Relaxed structures: Cr(110) on WC-ended W2C(110) (ζ-Fe2N structure)

The metal film is strained to fit the substrate, and the learned potential PET-MAD placed it. DFT then relaxed the substrate's upper half and the film's two nearest planes, with the rest of the film rigid.

The substrate's slab alone (12 C and 24 W atoms), relaxed in r2SCAN+rVV10:
36
Lattice="0 5.1952 0 -7.6788 0 0 0 0 28.6209" pbc="T T F"
C -6.541 1.214 5.5
C -2.702 1.382 5.501
W -0.802 0.579 5.801
W -4.642 2.018 5.8
C -4.028 3.89 6.342
C -0.188 3.902 6.342
W -2.106 3.062 6.637
W -5.946 4.73 6.638
W -3.293 0.368 7.41
W -7.132 2.228 7.411
W -4.407 3.017 8.35
W -0.568 4.775 8.35
W -5.637 0.405 9.237
W -1.797 2.193 9.237
C -7.544 1.325 9.292
C -3.704 1.272 9.292
W -6.804 3.019 10.249
C -4.875 3.896 10.202
C -1.036 3.896 10.202
W -2.965 4.774 10.249
W -0.284 0.406 11.167
W -4.123 2.191 11.167
W -1.591 3.028 12.065
W -5.43 4.764 12.066
W -2.724 0.323 13.004
C -4.646 1.313 12.963
C -0.807 1.284 12.963
W -6.564 2.274 13.004
W -3.816 3.024 13.974
W -7.655 4.769 13.974
W -5.239 0.475 14.722
W -1.4 2.123 14.722
W -6.257 3.069 15.49
W -2.419 4.723 15.49
C -0.635 3.733 15.749
C -4.474 4.06 15.751

The strained film alone (24 Cr atoms), relaxed in r2SCAN+rVV10:
24
Lattice="0 5.1952 0 -7.6788 0 0 0 0 28.6209" pbc="T T F"
Cr -0.686 0.691 18.049
Cr -3.245 1.557 18.049
Cr -5.805 2.423 18.049
Cr -0.686 3.289 18.049
Cr -3.245 4.155 18.049
Cr -5.805 5.02 18.049
Cr -4.526 0.691 20.103
Cr -7.085 1.557 20.103
Cr -1.966 2.423 20.103
Cr -4.526 3.289 20.103
Cr -7.085 4.155 20.103
Cr -1.966 5.021 20.103
Cr -0.686 0.691 22.168
Cr -3.246 1.557 22.168
Cr -5.805 2.423 22.168
Cr -0.686 3.289 22.168
Cr -3.246 4.155 22.168
Cr -5.805 5.021 22.168
Cr -4.526 0.691 24.251
Cr -7.085 1.557 24.251
Cr -1.966 2.423 24.251
Cr -4.526 3.289 24.251
Cr -7.085 4.155 24.251
Cr -1.966 5.021 24.251
